Relaxed surfaces of SeTe4Zn5 (I-4)

Miller indices refer to the conventional cell with roughly a = 9.5 Å, c = 6.0 Å. A slab's termination, or an adsorbate's site, needn't be the most stable one. Unless it was free, the lattice is the bulk crystal's, which may come from another functional.

A (120) slab (5 Se, 20 Te and 25 Zn atoms), relaxed in r2SCAN+rVV10:
50
Lattice="5.9914 0 0 0 21.1807 0 0 0 22.9165" pbc="T T F"
Te 3.063 2.134 7.015
Te 3.032 6.409 6.953
Te 3.007 14.829 7.001
Te 3.012 18.984 7.036
Se 3.025 10.594 7.169
Zn 1.804 4.269 7.688
Zn 1.89 8.576 7.743
Zn 1.912 12.62 7.742
Zn 1.843 21.173 7.711
Zn 1.715 16.902 7.822
Zn 4.339 6.364 9.228
Zn 4.285 10.602 9.247
Zn 4.422 14.92 9.211
Zn 4.267 2.103 9.35
Te 5.868 8.503 9.346
Te 5.867 12.714 9.313
Zn 4.421 18.958 9.254
Te 5.866 4.214 9.382
Se 5.862 16.936 9.362
Te 5.866 21.17 9.36
Zn 1.477 0.09 11.443
Te 2.907 14.857 11.404
Zn 1.302 16.955 11.374
Te 2.915 19.054 11.444
Se 2.909 2.118 11.458
Zn 1.477 4.146 11.474
Te 2.915 6.363 11.473
Zn 1.302 8.462 11.543
Te 2.907 10.559 11.513
Zn 1.385 12.708 11.458
Te 5.866 0.022 13.535
Zn 4.267 2.133 13.567
Te 5.866 4.247 13.556
Se 5.862 8.48 13.554
Te 5.867 12.703 13.604
Te 5.868 16.914 13.571
Zn 4.421 6.459 13.663
Zn 4.422 10.497 13.705
Zn 4.285 14.815 13.669
Zn 4.339 19.053 13.689
Zn 1.715 8.515 15.094
Zn 1.843 4.244 15.206
Zn 1.912 12.797 15.174
Zn 1.89 16.841 15.173
Zn 1.804 21.148 15.229
Se 3.025 14.823 15.747
Te 3.063 2.102 15.901
Te 3.012 6.433 15.881
Te 3.007 10.588 15.916
Te 3.032 19.008 15.964

A (312) slab (5 Se, 20 Te and 25 Zn atoms), relaxed in r2SCAN+rVV10 with the first 10 atoms held:
50
Lattice="7.3373 0 0 2.445 17.2945 0 0 0 22.9545" pbc="T T F"
Zn 6.175 9.534 11.366
Te 3.644 0.009 11.458
Zn 3.551 2.644 11.5
Se 1.223 3.458 11.479
Zn 1.237 5.924 11.462
Te 6.138 6.908 11.502
Te 3.688 10.402 11.468
Te 8.541 13.809 11.489
Zn 8.56 16.429 11.479
Zn 3.712 13.026 11.588
Te 6.053 6.912 7.004
Te 8.384 13.761 7.002
Te 1.139 3.316 7.061
Te 3.579 10.303 7.051
Se 6.031 17.23 7.163
Zn 0.913 5.787 7.704
Zn 3.283 12.752 7.749
Zn 3.366 2.231 7.768
Zn 5.844 9.342 7.838
Zn 8.104 16.213 7.757
Zn 4.961 16.462 9.205
Te 0.027 0.021 9.343
Zn 4.96 6.114 9.251
Zn 2.382 9.596 9.282
Zn 7.383 12.88 9.265
Zn 7.434 2.66 9.388
Te 4.917 3.479 9.397
Te 2.465 6.949 9.38
Se 7.366 10.396 9.377
Te 4.925 13.84 9.398
Te 0.054 0.018 13.576
Zn 7.434 2.665 13.57
Te 4.909 3.481 13.594
Te 2.452 6.925 13.602
Te 7.358 10.403 13.552
Se 4.929 13.853 13.576
Zn 2.515 9.561 13.694
Zn 7.279 13.037 13.706
Zn 4.951 16.338 13.671
Zn 4.944 6.108 13.759
Zn 3.425 12.766 15.112
Zn 3.296 2.336 15.242
Zn 8.104 5.863 15.219
Zn 5.796 9.16 15.173
Zn 8.219 16.205 15.233
Se 6.023 6.871 15.799
Te 1.049 3.403 15.907
Te 3.635 10.328 15.937
Te 8.512 13.75 15.913
Te 5.962 17.168 15.956

A (130) slab (8 Se, 32 Te and 40 Zn atoms), relaxed in r2SCAN+rVV10 with the first 30 atoms held:
80
Lattice="11.9828 0 0 2.9957 14.977 0 0 0 26.2416" pbc="T T F"
Zn 4.585 2.006 11.04
Zn 10.577 2.006 11.04
Te 5.99 4.201 11.39
Te 11.982 4.201 11.39
Zn 4.402 6.274 11.747
Zn 10.393 6.274 11.747
Te 5.992 8.354 11.963
Te 11.984 8.354 11.963
Zn 4.494 10.484 12.255
Zn 10.485 10.484 12.255
Te 5.992 12.614 12.548
Te 11.984 12.614 12.548
Zn 4.402 14.694 12.764
Zn 10.393 14.694 12.764
Te 2.995 1.79 13.121
Te 8.986 1.79 13.121
Zn 1.59 3.985 13.47
Zn 7.581 3.985 13.47
Se 2.996 5.991 13.753
Se 8.987 5.991 13.753
Zn 7.581 7.997 14.036
Zn 13.572 7.997 14.036
Te 2.995 10.191 14.385
Te 8.986 10.191 14.385
Zn 7.397 12.264 14.742
Zn 13.389 12.264 14.742
Te 2.997 14.345 14.958
Te 8.988 14.345 14.958
Zn 4.494 1.498 15.251
Zn 10.485 1.498 15.251
Te 12.035 4.729 6.862
Se 12.131 8.999 7.702
Se 6.184 9.117 7.685
Zn 11.16 6.807 7.895
Te 6.159 13.267 8.148
Te 12.101 13.193 8.174
Zn 4.574 7.735 8.475
Zn 11.025 10.899 8.581
Zn 5.037 11.045 8.595
Te 3.163 2.343 8.834
Te 9.193 2.267 8.775
Zn 1.226 4.091 8.995
Zn 1.854 0.208 9.26
Zn 7.83 0.158 9.291
Te 9.019 6.612 9.493
Te 2.855 6.43 9.624
Zn 7.962 4.26 9.724
Zn 13.371 8.65 9.741
Zn 7.446 8.688 9.786
Te 2.984 10.765 10.129
Te 8.971 10.796 10.144
Zn 7.5 12.988 10.387
Zn 13.503 12.979 10.375
Se 8.963 14.949 10.799
Se 14.969 14.944 10.775
Te 11.991 3.644 15.534
Te 5.956 3.674 15.49
Zn 4.345 5.745 15.849
Zn 10.366 5.705 15.832
Te 5.975 7.849 16.117
Te 11.962 7.809 16.112
Zn 4.478 10.033 16.548
Zn 10.559 10.002 16.497
Se 5.839 12.126 16.639
Zn 11.01 14.213 16.564
Se 11.999 12 16.764
Zn 7.889 3.349 17.132
Zn 1.969 3.37 17.203
Zn 4.292 14.445 17.293
Te 3.231 1.188 17.532
Te 9.212 1.214 17.582
Zn 7.95 7.52 17.732
Zn 1.961 7.615 17.749
Zn 7.397 10.989 17.836
Te 9.168 5.341 18.147
Te 3.177 5.414 18.164
Zn 13.945 11.937 18.311
Te 3.119 9.658 18.743
Te 9.178 9.595 18.772
Te 3.027 13.899 19.392

A (211) slab (3 Se, 12 Te and 15 Zn atoms), relaxed in r2SCAN+rVV10 with the first 10 atoms held:
30
Lattice="7.3373 0 0 -3.6692 10.5909 0 0 0 23.9792" pbc="T T F"
Te 3.692 9.739 10.589
Zn -1.209 8.767 10.747
Se -1.223 6.354 11.257
Zn 1.104 5.56 11.44
Te 1.198 2.971 11.926
Zn 3.669 2.118 12.122
Te -0.019 10.143 12.655
Zn 2.489 9.397 12.909
Te 2.465 6.801 13.317
Zn 4.952 5.93 13.39
Te -1.307 5.499 6.912
Se 1.154 2.027 7.777
Zn 0.731 4.389 7.801
Te -0.261 9.243 8.329
Zn 3.23 1.208 8.591
Zn 5.064 5.262 9.22
Te 2.448 5.881 9.193
Zn 1.969 8.404 9.166
Zn 0.021 1.691 9.861
Te 4.917 2.641 9.903
Te 4.925 3.345 14.069
Zn 0.111 2.51 14.233
Se 0.189 0.009 14.603
Zn -1.103 9.527 14.961
Zn 0.858 5.971 15.151
Te -1.417 7.058 15.603
Zn 5.689 0.124 15.941
Zn 3.26 2.633 15.874
Te 1.031 3.714 16.398
Te 3.537 0.327 17.078
